Relaxed surfaces of Fe2TiO5 (Cmcm)

Miller indices refer to the conventional cell with roughly a = 3.8 Å, b = 10.0 Å, c = 10.0 Å. A slab's termination, or an adsorbate's site, needn't be the most stable one. Unless it was free, the lattice is the bulk crystal's, which may come from another functional.

A (011) slab with H2O added as an adsorbate (24 Fe, 2 H, 61 O and 12 Ti atoms), relaxed in r2SCAN+U with the first 30 atoms held:
99
Lattice="7.4676 0 0 3.6995 14.015 0 0 0 25.1734" pbc="T T F"
O 3.704 10.36 6.215
O 7.437 10.36 6.214
O 5.571 8.073 6.512
O 9.305 8.074 6.513
Ti 5.57 9.85 6.662
Ti 9.303 9.852 6.662
O 9.299 12.048 6.849
Fe 3.695 12.415 6.823
Fe 7.429 12.413 6.823
O 5.564 12.049 6.851
O 3.735 0.281 7.167
O 7.469 0.283 7.165
O 1.865 4.508 7.596
O 5.598 4.508 7.596
Fe 1.841 6.531 7.572
Fe 5.575 6.529 7.571
O 3.711 6.283 8.001
O 7.445 6.283 7.999
Fe 3.724 4.159 8.187
Fe 7.458 4.161 8.187
O 5.57 9.991 8.468
O 9.304 9.992 8.468
O 3.713 12.321 8.829
O 7.447 12.319 8.828
Ti 3.743 0.543 8.91
Ti 7.476 0.545 8.908
O 3.737 2.403 8.998
O 7.469 2.405 8.997
Fe 5.571 11.968 9.095
Fe 9.304 11.968 9.096
O 1.876 0.04 9.473
O 5.61 0.039 9.473
O 5.583 7.022 9.61
O 9.316 7.02 9.616
O 3.723 4.702 10.091
O 7.462 4.702 10.091
Ti 3.715 6.551 10.074
Ti 7.446 6.551 10.074
Fe 5.584 9.115 10.16
Fe 9.317 9.113 10.159
O 3.715 8.635 10.4
O 7.449 8.634 10.401
O 5.596 11.037 10.765
O 9.329 11.032 10.764
Fe 3.732 2.951 11.015
Fe 7.466 2.95 11.014
O 3.745 0.862 11.172
O 7.481 0.862 11.172
O 1.865 2.716 11.503
O 5.599 2.716 11.492
Fe 1.878 0.628 11.656
Fe 5.613 0.628 11.654
O 3.736 6.554 11.914
O 7.434 6.553 11.914
O 5.598 8.961 12.271
O 9.33 8.955 12.273
Fe 3.73 8.476 12.507
Fe 7.462 8.474 12.509
Ti 5.599 11.039 12.604
Ti 9.332 11.036 12.603
O 5.586 12.892 12.581
O 9.319 12.886 12.575
O 3.73 10.572 13.063
O 7.463 10.571 13.064
O 3.733 3.537 13.2
O 7.47 3.535 13.202
Fe 3.758 5.626 13.596
Fe 7.456 5.621 13.594
O 1.877 1.179 13.679
O 5.61 1.171 13.662
Ti 1.868 3.039 13.759
Ti 5.6 3.04 13.765
O 1.863 5.28 13.834
O 5.602 5.246 13.885
O 3.752 7.62 14.207
O 7.469 7.609 14.208
Fe 5.588 13.436 14.481
Fe 9.321 13.436 14.474
O 5.601 11.315 14.672
O 9.335 11.314 14.67
Fe 3.737 11.069 15.098
Fe 7.471 11.068 15.099
O 3.713 13.092 15.079
O 7.449 13.091 15.08
O 5.599 3.232 15.512
O 1.87 3.305 15.509
Fe 1.884 5.193 15.826
O 3.743 5.558 15.794
O 7.485 5.554 15.828
Fe 5.611 5.186 15.967
Ti 3.745 7.756 16.009
Ti 7.48 7.752 16.009
O 3.741 9.535 16.169
O 7.478 9.531 16.167
O 9.347 7.248 16.462
O 5.612 7.251 16.477
H 5.661 3.354 17.409
O 5.628 4.197 17.907
H 6.455 4.258 18.395

A (011) slab with H2O added as an adsorbate (24 Fe, 2 H, 61 O and 12 Ti atoms), relaxed in r2SCAN+U with the first 30 atoms held:
99
Lattice="7.4676 0 0 3.6995 14.015 0 0 0 25.1734" pbc="T T F"
O 3.704 10.36 6.215
O 7.437 10.36 6.214
O 5.571 8.073 6.512
O 9.305 8.074 6.513
Ti 5.57 9.85 6.662
Ti 9.303 9.852 6.662
O 9.299 12.048 6.849
Fe 3.695 12.415 6.823
Fe 7.429 12.413 6.823
O 5.564 12.049 6.851
O 3.735 0.281 7.167
O 7.469 0.283 7.165
O 1.865 4.508 7.596
O 5.598 4.508 7.596
Fe 1.841 6.531 7.572
Fe 5.575 6.529 7.571
O 3.711 6.283 8.001
O 7.445 6.283 7.999
Fe 3.724 4.159 8.187
Fe 7.458 4.161 8.187
O 5.57 9.991 8.468
O 9.304 9.992 8.468
O 3.713 12.321 8.829
O 7.447 12.319 8.828
Ti 3.743 0.543 8.91
Ti 7.476 0.545 8.908
O 3.737 2.403 8.998
O 7.469 2.405 8.997
Fe 5.571 11.968 9.095
Fe 9.304 11.968 9.096
O 1.876 0.043 9.476
O 5.61 0.048 9.481
O 5.584 7.026 9.612
O 9.317 7.028 9.604
O 3.734 4.709 10.084
O 7.453 4.709 10.085
Ti 3.716 6.569 10.068
Ti 7.447 6.57 10.067
Fe 5.585 9.15 10.191
Fe 9.319 9.129 10.171
O 3.718 8.638 10.406
O 7.451 8.638 10.404
O 9.332 11.036 10.761
O 5.596 11.063 10.782
Fe 3.748 2.954 10.981
Fe 7.444 2.95 10.98
O 3.735 0.872 11.174
O 7.489 0.876 11.173
O 5.596 2.714 11.472
O 1.865 2.775 11.505
Fe 5.609 0.606 11.649
Fe 1.875 0.577 11.663
O 3.694 6.557 11.91
O 7.475 6.559 11.909
O 5.601 8.946 12.274
O 9.334 8.966 12.28
Fe 3.742 8.495 12.522
Fe 7.455 8.496 12.524
Ti 9.338 11.032 12.623
Ti 5.604 11.135 12.647
O 9.323 12.885 12.573
O 5.601 12.935 12.652
O 3.752 10.578 13.064
O 7.452 10.576 13.064
O 3.737 3.552 13.155
O 7.458 3.556 13.152
O 1.855 1.242 13.624
O 5.607 1.183 13.648
Ti 1.861 3.043 13.553
Fe 3.739 5.635 13.579
Fe 7.472 5.635 13.575
Ti 5.597 3.024 13.734
O 5.596 5.283 13.848
O 1.862 5.21 13.892
O 3.728 7.582 14.21
O 7.49 7.58 14.211
Fe 9.334 13.423 14.483
O 9.34 11.225 14.644
O 5.609 11.351 14.732
Fe 5.59 13.602 14.788
Fe 3.75 11.071 15.106
Fe 7.475 11.063 15.109
O 3.647 13.053 15.081
O 7.538 13.053 15.11
O 1.876 3.196 15.493
O 5.597 3.279 15.479
Fe 5.614 5.159 15.847
O 3.739 5.5 15.845
O 7.482 5.498 15.847
Fe 1.88 5.17 15.879
H 1.895 2.289 15.958
Ti 3.746 7.735 16.019
Ti 7.474 7.731 16.02
O 3.744 9.497 16.164
O 7.478 9.494 16.167
O 1.968 0.734 16.325
O 5.609 7.207 16.45
O 9.343 7.189 16.466
H 2.826 0.609 16.745

A (011) slab with H2O added as an adsorbate (24 Fe, 2 H, 61 O and 12 Ti atoms), relaxed in r2SCAN+U with the first 30 atoms held:
99
Lattice="7.4676 0 0 3.6995 14.015 0 0 0 25.1734" pbc="T T F"
O 3.704 10.36 6.215
O 7.437 10.36 6.214
O 5.571 8.073 6.512
O 9.305 8.074 6.513
Ti 5.57 9.85 6.662
Ti 9.303 9.852 6.662
O 9.299 12.048 6.849
Fe 3.695 12.415 6.823
Fe 7.429 12.413 6.823
O 5.564 12.049 6.851
O 3.735 0.281 7.167
O 7.469 0.283 7.165
O 1.865 4.508 7.596
O 5.598 4.508 7.596
Fe 1.841 6.531 7.572
Fe 5.575 6.529 7.571
O 3.711 6.283 8.001
O 7.445 6.283 7.999
Fe 3.724 4.159 8.187
Fe 7.458 4.161 8.187
O 5.57 9.991 8.468
O 9.304 9.992 8.468
O 3.713 12.321 8.829
O 7.447 12.319 8.828
Ti 3.743 0.543 8.91
Ti 7.476 0.545 8.908
O 3.737 2.403 8.998
O 7.469 2.405 8.997
Fe 5.571 11.968 9.095
Fe 9.304 11.968 9.096
O 1.876 0.04 9.472
O 5.61 0.042 9.476
O 5.584 7.027 9.609
O 9.317 7.026 9.607
O 3.73 4.706 10.088
O 7.456 4.707 10.088
Ti 3.716 6.56 10.064
Ti 7.447 6.561 10.065
Fe 5.585 9.134 10.176
Fe 9.319 9.121 10.164
O 3.718 8.639 10.403
O 7.451 8.639 10.402
O 9.332 11.033 10.764
O 5.598 11.057 10.779
Fe 3.734 2.95 11.001
Fe 7.459 2.948 10.999
O 3.741 0.863 11.173
O 7.481 0.863 11.172
O 1.863 2.735 11.497
O 5.597 2.712 11.49
Fe 5.61 0.615 11.649
Fe 1.876 0.61 11.666
O 3.712 6.559 11.906
O 7.456 6.56 11.906
O 5.601 8.955 12.273
O 9.334 8.961 12.279
Fe 3.74 8.483 12.515
Fe 7.459 8.484 12.516
Ti 9.338 11.027 12.613
Ti 5.606 11.093 12.625
O 5.596 12.918 12.645
O 9.322 12.88 12.574
O 3.749 10.573 13.067
O 7.456 10.572 13.069
O 3.734 3.541 13.179
O 7.461 3.544 13.182
O 1.859 1.201 13.638
Fe 3.739 5.626 13.57
Fe 7.47 5.627 13.571
O 5.606 1.173 13.666
Ti 1.861 3.041 13.688
Ti 5.597 3.025 13.746
O 1.862 5.253 13.849
O 5.595 5.273 13.844
O 3.738 7.588 14.206
O 7.479 7.589 14.207
Fe 9.335 13.417 14.473
Fe 5.576 13.502 14.637
O 9.342 11.247 14.655
O 5.61 11.352 14.721
Fe 3.745 11.05 15.105
Fe 7.48 11.05 15.108
O 3.669 13.059 15.078
O 7.521 13.062 15.114
O 1.874 3.232 15.49
O 5.594 3.278 15.495
Fe 1.879 5.143 15.843
Fe 5.613 5.164 15.843
O 3.738 5.515 15.829
O 7.481 5.513 15.827
Ti 3.74 7.724 16.013
Ti 7.479 7.724 16.013
H 1.933 1.666 16.137
O 3.749 9.498 16.164
O 7.474 9.498 16.167
O 2.06 0.702 16.367
O 5.609 7.205 16.455
O 9.342 7.208 16.458
H 3.001 0.607 16.563

A (011) slab (24 Fe, 60 O and 12 Ti atoms), relaxed in r2SCAN+U with the first 30 atoms held:
96
Lattice="7.4676 0 0 3.6995 14.015 0 0 0 25.1734" pbc="T T F"
O 3.704 10.36 6.215
O 7.437 10.36 6.214
O 5.571 8.073 6.512
O 9.305 8.074 6.513
Ti 5.57 9.85 6.662
Ti 9.303 9.852 6.662
O 9.299 12.048 6.849
Fe 3.695 12.415 6.823
Fe 7.429 12.413 6.823
O 5.564 12.049 6.851
O 3.735 0.281 7.167
O 7.469 0.283 7.165
O 1.865 4.508 7.596
O 5.598 4.508 7.596
Fe 1.841 6.531 7.572
Fe 5.575 6.529 7.571
O 3.711 6.283 8.001
O 7.445 6.283 7.999
Fe 3.724 4.159 8.187
Fe 7.458 4.161 8.187
O 5.57 9.991 8.468
O 9.304 9.992 8.468
O 3.713 12.321 8.829
O 7.447 12.319 8.828
Ti 3.743 0.543 8.91
Ti 7.476 0.545 8.908
O 3.737 2.403 8.998
O 7.469 2.405 8.997
Fe 5.571 11.968 9.095
Fe 9.304 11.968 9.096
O 1.876 0.04 9.472
O 5.611 0.04 9.475
O 5.583 7.023 9.61
O 9.316 7.023 9.61
O 3.727 4.703 10.091
O 7.46 4.703 10.091
Ti 3.714 6.554 10.067
Ti 7.447 6.554 10.068
Fe 5.584 9.117 10.162
Fe 9.318 9.117 10.162
O 3.715 8.635 10.4
O 7.45 8.635 10.4
O 5.596 11.036 10.765
O 9.33 11.036 10.766
Fe 3.733 2.951 11.015
Fe 7.466 2.951 11.015
O 3.746 0.863 11.176
O 7.48 0.864 11.175
O 1.866 2.717 11.5
O 5.599 2.717 11.501
Fe 1.878 0.63 11.659
Fe 5.612 0.627 11.66
O 3.715 6.557 11.908
O 7.452 6.557 11.908
O 5.598 8.957 12.271
O 9.331 8.957 12.274
Fe 3.73 8.477 12.511
Fe 7.462 8.478 12.512
Ti 5.599 11.041 12.607
Ti 9.333 11.039 12.607
O 5.585 12.89 12.581
O 9.321 12.89 12.583
O 3.73 10.569 13.065
O 7.464 10.57 13.064
O 3.734 3.538 13.203
O 7.471 3.539 13.203
Fe 3.741 5.625 13.577
Fe 7.474 5.625 13.578
O 1.875 1.175 13.677
O 5.609 1.175 13.677
Ti 1.869 3.035 13.768
Ti 5.603 3.034 13.765
O 1.865 5.275 13.847
O 5.599 5.273 13.846
O 3.746 7.603 14.205
O 7.473 7.603 14.205
Fe 5.589 13.434 14.487
Fe 9.323 13.434 14.488
O 5.602 11.31 14.672
O 9.336 11.309 14.674
Fe 3.738 11.063 15.104
Fe 7.472 11.063 15.103
O 3.716 13.086 15.078
O 7.449 13.086 15.078
O 1.876 3.299 15.511
O 5.61 3.295 15.508
Fe 5.616 5.178 15.85
O 3.746 5.547 15.827
O 7.479 5.547 15.827
Fe 1.882 5.182 15.851
Ti 3.745 7.742 16.011
Ti 7.477 7.742 16.011
O 3.742 9.522 16.163
O 7.474 9.522 16.162
O 5.61 7.235 16.459
O 9.344 7.235 16.455
